Relaxed structures: Fm-3m CaF2(110) on P-4m2 Ga2AsP(100) [zincblende (110)]

1 cell of CaF2(110) on 1 of Ga2AsP(100), with [1-10] along [010]; the film is strained by +2.5% and +1.9% in the plane and −2.0% along its normal. The learned potential PET-MAD placed the film on the substrate, for up to three pairs of terminations. DFT then relaxed up to 6 Å on each side of the interface, with the rest of the substrate held and the rest of the film rigid, and the same atoms of each slab alone.

The interface (6 As, 10 Ca, 20 F, 12 Ga and 6 P atoms), relaxed in r2SCAN+rVV10:
54
Lattice="3.9122 0 0 0 5.5611 0 0 0 56" pbc="T T F"
As 0 0.17 7.509
Ga 1.956 4.547 8.244
Ga 0.007 1.435 9.631
P 1.962 2.784 9.778
As 0.004 0.038 11.67
Ga 1.96 4.15 11.728
Ga 0 1.439 13.655
P 1.956 2.781 13.655
As 0 0 15.612
Ga 1.956 4.122 15.612
Ga 0 1.439 17.568
P 1.956 2.781 17.568
As 0 0 19.524
Ga 1.956 4.122 19.524
Ga 0 1.439 21.48
P 1.956 2.781 21.48
As 0 0 23.436
Ga 1.956 4.122 23.436
Ga 3.909 1.43 25.411
P 1.953 2.777 25.378
Ga 1.952 4.108 27.327
As 3.908 5.553 27.397
Ga 3.908 1.664 29.17
P 1.952 2.897 29.333
F 3.911 0.78 30.997
Ca 1.954 4.849 31.486
F 3.911 3.841 31.79
F 1.955 0.748 33.213
Ca 3.911 2.177 33.283
F 1.955 3.445 33.413
F 3.911 0.755 35.149
F 3.911 3.565 35.209
Ca 1.955 4.921 35.183
F 1.955 0.772 37.056
Ca 3.911 2.147 37.057
F 1.955 3.522 37.057
F 3.911 0.742 38.937
F 3.911 3.553 38.936
Ca 1.954 4.928 38.937
F 1.955 0.772 40.817
Ca 3.911 2.147 40.817
F 1.955 3.522 40.817
F 3.911 0.742 42.697
F 3.911 3.553 42.697
Ca 1.954 4.928 42.697
Ca 3.911 2.147 44.547
F 1.957 0.77 44.589
F 1.957 3.525 44.588
F 3.911 0.733 46.434
F 3.912 3.562 46.433
Ca 1.955 4.928 46.548
Ca 0.001 2.147 48.167
F 1.959 3.438 48.349
F 1.958 0.856 48.356

The strained slab of Fm-3m CaF2(110) alone (10 Ca and 20 F atoms), relaxed in r2SCAN+rVV10:
30
Lattice="3.9122 0 0 0 5.5611 0 0 0 30.24" pbc="T T F"
F 0.004 0.686 6.662
F 0.004 3.655 6.661
Ca 1.96 4.951 6.827
Ca 0.004 2.171 8.457
F 1.96 0.803 8.564
F 1.96 3.539 8.564
F 0.004 0.767 10.413
F 0.004 3.574 10.413
Ca 1.96 4.951 10.449
F 1.959 0.796 12.3
Ca 0.003 2.17 12.3
F 1.959 3.546 12.3
F 0.003 0.765 14.181
F 0.003 3.576 14.18
Ca 1.959 4.951 14.181
F 1.959 0.796 16.061
Ca 0.003 2.17 16.061
F 1.959 3.546 16.061
F 0.003 0.765 17.941
F 0.003 3.576 17.941
Ca 1.959 4.951 17.941
F 1.961 0.793 19.832
Ca 0.004 2.17 19.791
F 1.961 3.548 19.832
F 0.003 0.757 21.678
F 0.004 3.585 21.677
Ca 1.959 4.951 21.791
Ca 0.006 2.17 23.411
F 1.962 0.879 23.6
F 1.963 3.462 23.593

The interface (6 As, 10 Ca, 20 F, 12 Ga and 6 P atoms), relaxed in r2SCAN+rVV10:
54
Lattice="3.9122 0 0 0 5.5611 0 0 0 56" pbc="T T F"
P 1.956 2.947 7.47
Ga 3.911 1.808 8.012
Ga 1.962 4.116 9.538
As 0.005 5.553 9.582
P 1.958 2.796 11.539
Ga 0.002 1.444 11.553
As 0 0 13.5
Ga 1.956 4.122 13.5
Ga 0 1.439 15.456
P 1.956 2.781 15.456
As 0 0 17.412
Ga 1.956 4.122 17.412
Ga 0 1.439 19.368
P 1.956 2.781 19.368
As 0 0 21.324
Ga 1.956 4.122 21.324
Ga 0 1.439 23.28
P 1.956 2.781 23.28
As 3.91 0.01 25.249
Ga 1.954 4.128 25.231
Ga 3.908 1.428 27.233
P 1.952 2.778 27.191
Ga 1.952 4.357 28.934
As 3.909 0.124 29.285
F 1.953 3.392 30.707
Ca 3.909 2.127 31.458
F 1.952 1.106 31.864
F 3.908 3.621 33.193
Ca 1.951 5.074 33.381
F 3.908 0.756 33.511
Ca 3.907 2.244 35.245
F 1.951 3.642 35.207
F 1.951 0.899 35.295
F 3.907 0.85 37.132
F 3.907 3.661 37.131
Ca 1.95 5.036 37.132
F 1.951 0.881 39.011
Ca 3.906 2.256 39.012
F 1.95 3.631 39.012
F 3.907 0.85 40.892
F 3.907 3.661 40.892
Ca 1.95 5.036 40.892
F 1.951 0.881 42.772
Ca 3.906 2.256 42.772
F 1.95 3.631 42.773
Ca 1.951 5.036 44.622
F 3.909 0.852 44.663
F 3.909 3.659 44.663
F 1.952 0.89 46.508
F 1.951 3.622 46.509
Ca 3.907 2.256 46.623
Ca 1.953 5.036 48.242
F 3.911 0.766 48.424
F 3.91 3.745 48.431
